Relaxed structures: Mn6ZnGeN2

In Mn6ZnGeN2, one Zn atom in 4 was replaced by Mg or Co. All runs used one cell of 40 atoms, in which the atoms and the lattice relaxed.

Mn6ZnGeN2 (P4/mmm), spin-polarized, relaxed in r2SCAN (doubtful):
{"group": "P4/mmm", "cell": {"a": 3.994, "c": 7.938}, "sites": [["Ge", "1d", 0.5, 0.5, 0.5], ["Mn", "1a", 0, 0, 0], ["Mn", "1b", 0, 0, 0.5], ["Mn", "4i", 0, 0.5, 0.2537], ["N", "2g", 0, 0, 0.2482], ["Zn", "1c", 0.5, 0.5, 0]]}

Mg substituting for Zn in Mn6ZnGeN2 (P4/mmm), 1 in 4, spin-polarized, relaxed in r2SCAN (doubtful):
{"group": "I4/mmm", "cell": {"a": 8.01, "c": 15.904}, "sites": [["Ge", "4d", 0, 0.5, 0.25], ["Ge", "4e", 0, 0, 0.2507], ["Mg", "2b", 0, 0, 0.5], ["Mn", "8f", 0.25, 0.25, 0.25], ["Mn", "8h", 0.2457, 0.2457, 0], ["Mn", "16n", 0, 0.2485, 0.1279], ["Mn", "16n", 0, 0.2542, 0.3714], ["N", "16m", 0.25, 0.25, 0.3761], ["Zn", "2a", 0, 0, 0], ["Zn", "4c", 0, 0.5, 0]]}

Mg substituting for Zn in Mn6ZnGeN2 (P4/mmm), 1 in 4, spin-polarized, relaxed in PBEsol:
{"group": "I4/mmm", "cell": {"a": 7.445, "c": 15.018}, "sites": [["Ge", "4d", 0, 0.5, 0.25], ["Ge", "4e", 0, 0, 0.2504], ["Mg", "2b", 0, 0, 0.5], ["Mn", "8f", 0.25, 0.25, 0.25], ["Mn", "8h", 0.2434, 0.2434, 0], ["Mn", "16n", 0, 0.2493, 0.1311], ["Mn", "16n", 0, 0.2529, 0.3677], ["N", "16m", 0.2498, 0.2498, 0.3762], ["Zn", "2a", 0, 0, 0], ["Zn", "4c", 0, 0.5, 0]]}

Co substituting for Zn in Mn6ZnGeN2 (P4/mmm), 1 in 4, spin-polarized, relaxed in r2SCAN (doubtful):
{"group": "I4/mmm", "cell": {"a": 7.984, "c": 15.736}, "sites": [["Co", "2b", 0, 0, 0.5], ["Ge", "4d", 0, 0.5, 0.25], ["Ge", "4e", 0, 0, 0.2483], ["Mn", "8f", 0.25, 0.25, 0.25], ["Mn", "8h", 0.2427, 0.2427, 0.5], ["Mn", "16n", 0, 0.2441, 0.3747], ["Mn", "16n", 0, 0.2516, 0.1247], ["N", "16m", 0.2498, 0.2498, 0.3747], ["Zn", "2a", 0, 0, 0], ["Zn", "4c", 0, 0.5, 0]]}

Co substituting for Zn in Mn6ZnGeN2 (P4/mmm), 1 in 4, spin-polarized, relaxed in PBEsol:
{"group": "I4/mmm", "cell": {"a": 7.418, "c": 15.068}, "sites": [["Co", "2a", 0, 0, 0], ["Ge", "4d", 0, 0.5, 0.25], ["Ge", "4e", 0, 0, 0.2498], ["Mn", "8f", 0.25, 0.25, 0.25], ["Mn", "8h", 0.2392, 0.2392, 0], ["Mn", "16n", 0, 0.2481, 0.1321], ["Mn", "16n", 0, 0.2506, 0.368], ["N", "16m", 0.2497, 0.2497, 0.376], ["Zn", "2b", 0, 0, 0.5], ["Zn", "4c", 0, 0.5, 0]]}
